Relaxed surfaces of SiMn7Ge2 (I4/mmm)

Miller indices refer to the conventional cell with roughly a = 3.9 Å, c = 19.2 Å. A slab's termination, or an adsorbate's site, needn't be the most stable one. Unless it was free, the lattice is the bulk crystal's, which may come from another functional.

A (001) slab (4 Ge, 14 Mn and 2 Si atoms), relaxed in RPBE:
20
Lattice="3.7178 0 0 0 3.7178 0 0 0 31.5672" pbc="T T F"
Mn 0 0 7.345
Ge 1.859 1.859 7.416
Mn 1.859 0 9.18
Mn 0 1.859 9.18
Si 0 0 10.919
Mn 1.859 1.859 10.902
Mn 1.859 0 12.652
Mn 0 1.859 12.652
Ge 1.859 1.859 14.372
Mn 0 0 14.69
Mn 1.859 1.859 16.877
Ge 0 0 17.195
Mn 1.859 0 18.915
Mn 0 1.859 18.915
Si 1.859 1.859 20.648
Mn 0 0 20.665
Mn 1.859 0 22.387
Mn 0 1.859 22.387
Ge 0 0 24.152
Mn 1.859 1.859 24.222

A (001) slab with C added as an adsorbate (1 C, 16 Ge, 56 Mn and 8 Si atoms, net moment 2.3 μB), relaxed in RPBE with the first 40 atoms held:
81
Lattice="7.4355 0 0 0 7.4355 0 0 0 31.5672" pbc="T T F"
Mn 0 0 6.095
Mn 3.718 0 6.095
Mn 0 3.718 6.095
Mn 3.718 3.718 6.095
Ge 1.859 1.859 6.166
Ge 5.577 1.859 6.166
Ge 1.859 5.577 6.166
Ge 5.577 5.577 6.166
Mn 1.859 0 7.93
Mn 5.577 0 7.93
Mn 0 1.859 7.93
Mn 3.718 1.859 7.93
Mn 1.859 3.718 7.93
Mn 5.577 3.718 7.93
Mn 0 5.577 7.93
Mn 3.718 5.577 7.93
Si 0 0 9.669
Si 3.718 0 9.669
Mn 1.859 1.859 9.652
Mn 5.577 1.859 9.652
Si 0 3.718 9.669
Si 3.718 3.718 9.669
Mn 1.859 5.577 9.652
Mn 5.577 5.577 9.652
Mn 1.859 0 11.402
Mn 5.577 0 11.402
Mn 0 1.859 11.402
Mn 3.718 1.859 11.402
Mn 1.859 3.718 11.402
Mn 5.577 3.718 11.402
Mn 0 5.577 11.402
Mn 3.718 5.577 11.402
Ge 1.859 1.859 13.122
Ge 5.577 1.859 13.122
Ge 1.859 5.577 13.122
Ge 5.577 5.577 13.122
Mn 0 0 13.44
Mn 3.718 0 13.44
Mn 0 3.718 13.44
Mn 3.718 3.718 13.44
Mn 1.859 1.86 15.626
Mn 5.577 1.859 15.624
Mn 1.859 5.576 15.626
Mn 5.577 5.577 15.624
Ge 3.723 0 15.946
Ge 7.431 0 15.946
Ge -0.001 3.718 15.945
Ge 3.718 3.718 15.945
Mn 1.859 0 17.656
Mn 5.577 0 17.676
Mn 0.003 1.857 17.665
Mn 3.715 1.857 17.665
Mn 1.859 3.718 17.671
Mn 5.577 3.718 17.662
Mn 0.003 5.579 17.665
Mn 3.715 5.579 17.665
Mn 0.015 0 19.414
Mn 3.702 0 19.414
Si 1.859 1.84 19.41
Si 5.577 1.856 19.391
Mn 3.719 3.718 19.407
Mn 7.435 3.718 19.407
Si 1.859 5.596 19.41
Si 5.577 5.58 19.391
Mn 5.577 0 21.139
Mn 1.859 3.718 21.105
Mn 5.577 3.718 21.106
Mn 1.859 0 21.23
Mn 3.72 1.848 21.151
Mn 7.434 1.848 21.151
Mn 3.72 5.587 21.151
Mn 7.434 5.587 21.151
Ge 3.736 3.718 22.929
Ge 7.417 3.718 22.929
Mn 1.859 1.935 22.997
Mn 5.577 1.921 23.032
Mn 1.859 5.501 22.997
Mn 5.577 5.514 23.032
Ge 3.874 0 23.133
Ge 7.279 0 23.133
C 1.859 0 23.265

A (001) slab with O added as an adsorbate (16 Ge, 56 Mn, 1 O and 8 Si atoms, net moment 1.1 μB), relaxed in RPBE with the first 40 atoms held:
81
Lattice="7.4355 0 0 0 7.4355 0 0 0 31.5672" pbc="T T F"
Mn 0 0 6.095
Mn 3.718 0 6.095
Mn 0 3.718 6.095
Mn 3.718 3.718 6.095
Ge 1.859 1.859 6.166
Ge 5.577 1.859 6.166
Ge 1.859 5.577 6.166
Ge 5.577 5.577 6.166
Mn 1.859 0 7.93
Mn 5.577 0 7.93
Mn 0 1.859 7.93
Mn 3.718 1.859 7.93
Mn 1.859 3.718 7.93
Mn 5.577 3.718 7.93
Mn 0 5.577 7.93
Mn 3.718 5.577 7.93
Si 0 0 9.669
Si 3.718 0 9.669
Mn 1.859 1.859 9.652
Mn 5.577 1.859 9.652
Si 0 3.718 9.669
Si 3.718 3.718 9.669
Mn 1.859 5.577 9.652
Mn 5.577 5.577 9.652
Mn 1.859 0 11.402
Mn 5.577 0 11.402
Mn 0 1.859 11.402
Mn 3.718 1.859 11.402
Mn 1.859 3.718 11.402
Mn 5.577 3.718 11.402
Mn 0 5.577 11.402
Mn 3.718 5.577 11.402
Ge 1.859 1.859 13.122
Ge 5.577 1.859 13.122
Ge 1.859 5.577 13.122
Ge 5.577 5.577 13.122
Mn 0 0 13.44
Mn 3.718 0 13.44
Mn 0 3.718 13.44
Mn 3.718 3.718 13.44
Mn 1.852 1.852 15.629
Mn 5.57 1.852 15.627
Mn 1.854 5.571 15.627
Mn 5.57 5.57 15.629
Ge 3.71 3.711 15.948
Ge 7.431 3.713 15.946
Ge 3.711 7.429 15.947
Ge 7.429 7.427 15.948
Mn 3.712 1.853 17.67
Mn 7.429 1.854 17.665
Mn 1.85 3.708 17.673
Mn 5.572 3.712 17.665
Mn 3.712 5.569 17.671
Mn 7.426 5.568 17.673
Mn 1.851 7.43 17.671
Mn 5.571 7.43 17.67
Mn 3.718 0 19.406
Si 1.844 1.855 19.409
Si 5.582 1.864 19.405
Mn 3.716 3.707 19.411
Mn 7.425 3.707 19.418
Si 1.849 5.567 19.4
Si 5.572 5.562 19.409
Mn 7.425 7.434 19.411
Mn 5.576 0.009 21.134
Mn 3.727 1.858 21.134
Mn 1.853 3.713 21.149
Mn 3.712 5.576 21.123
Mn 7.431 5.571 21.149
Mn 1.859 7.43 21.123
Mn 7.424 1.86 21.186
Mn 5.578 3.706 21.186
Ge 3.698 3.726 22.904
Ge 0.009 7.415 22.904
Ge 3.706 7.424 22.89
Mn 1.906 1.809 22.986
Ge 0.04 3.758 22.996
Mn 1.845 5.563 22.992
Mn 5.527 5.624 22.986
Mn 5.579 1.861 23.134
O 6.579 2.861 24.358

A (001) slab (16 Ge, 56 Mn and 8 Si atoms, net moment 0.1 μB), relaxed in RPBE with the first 40 atoms held:
80
Lattice="7.4355 0 0 0 7.4355 0 0 0 31.5672" pbc="T T F"
Mn 0 0 6.095
Mn 3.718 0 6.095
Mn 0 3.718 6.095
Mn 3.718 3.718 6.095
Ge 1.859 1.859 6.166
Ge 5.577 1.859 6.166
Ge 1.859 5.577 6.166
Ge 5.577 5.577 6.166
Mn 1.859 0 7.93
Mn 5.577 0 7.93
Mn 0 1.859 7.93
Mn 3.718 1.859 7.93
Mn 1.859 3.718 7.93
Mn 5.577 3.718 7.93
Mn 0 5.577 7.93
Mn 3.718 5.577 7.93
Si 0 0 9.669
Si 3.718 0 9.669
Mn 1.859 1.859 9.652
Mn 5.577 1.859 9.652
Si 0 3.718 9.669
Si 3.718 3.718 9.669
Mn 1.859 5.577 9.652
Mn 5.577 5.577 9.652
Mn 1.859 0 11.402
Mn 5.577 0 11.402
Mn 0 1.859 11.402
Mn 3.718 1.859 11.402
Mn 1.859 3.718 11.402
Mn 5.577 3.718 11.402
Mn 0 5.577 11.402
Mn 3.718 5.577 11.402
Ge 1.859 1.859 13.122
Ge 5.577 1.859 13.122
Ge 1.859 5.577 13.122
Ge 5.577 5.577 13.122
Mn 0 0 13.44
Mn 3.718 0 13.44
Mn 0 3.718 13.44
Mn 3.718 3.718 13.44
Mn 1.825 1.825 15.628
Mn 5.543 1.825 15.628
Mn 1.825 5.543 15.627
Mn 5.543 5.543 15.628
Ge 3.684 3.684 15.946
Ge 7.401 3.683 15.945
Ge 3.684 7.402 15.946
Ge 7.402 7.402 15.946
Mn 3.683 1.823 17.669
Mn 7.4 1.823 17.669
Mn 1.823 3.682 17.668
Mn 5.541 3.682 17.669
Mn 3.682 5.541 17.668
Mn 7.4 5.54 17.668
Mn 1.823 7.4 17.668
Mn 5.541 7.4 17.669
Si 1.823 1.822 19.402
Si 5.54 1.822 19.402
Mn 3.68 3.682 19.419
Mn 7.4 3.682 19.421
Si 1.823 5.54 19.402
Si 5.54 5.541 19.402
Mn 3.68 7.398 19.42
Mn 7.4 7.397 19.419
Mn 3.681 1.822 21.143
Mn 7.399 1.821 21.141
Mn 1.822 3.681 21.144
Mn 5.539 3.681 21.141
Mn 3.681 5.54 21.144
Mn 7.399 5.54 21.144
Mn 1.822 7.399 21.144
Mn 5.54 7.399 21.143
Ge 3.682 3.681 22.914
Ge 7.397 3.679 22.911
Ge 3.681 7.398 22.914
Ge 7.399 7.399 22.914
Mn 1.822 1.824 22.983
Mn 5.539 1.821 22.972
Mn 1.823 5.541 22.982
Mn 5.542 5.54 22.983
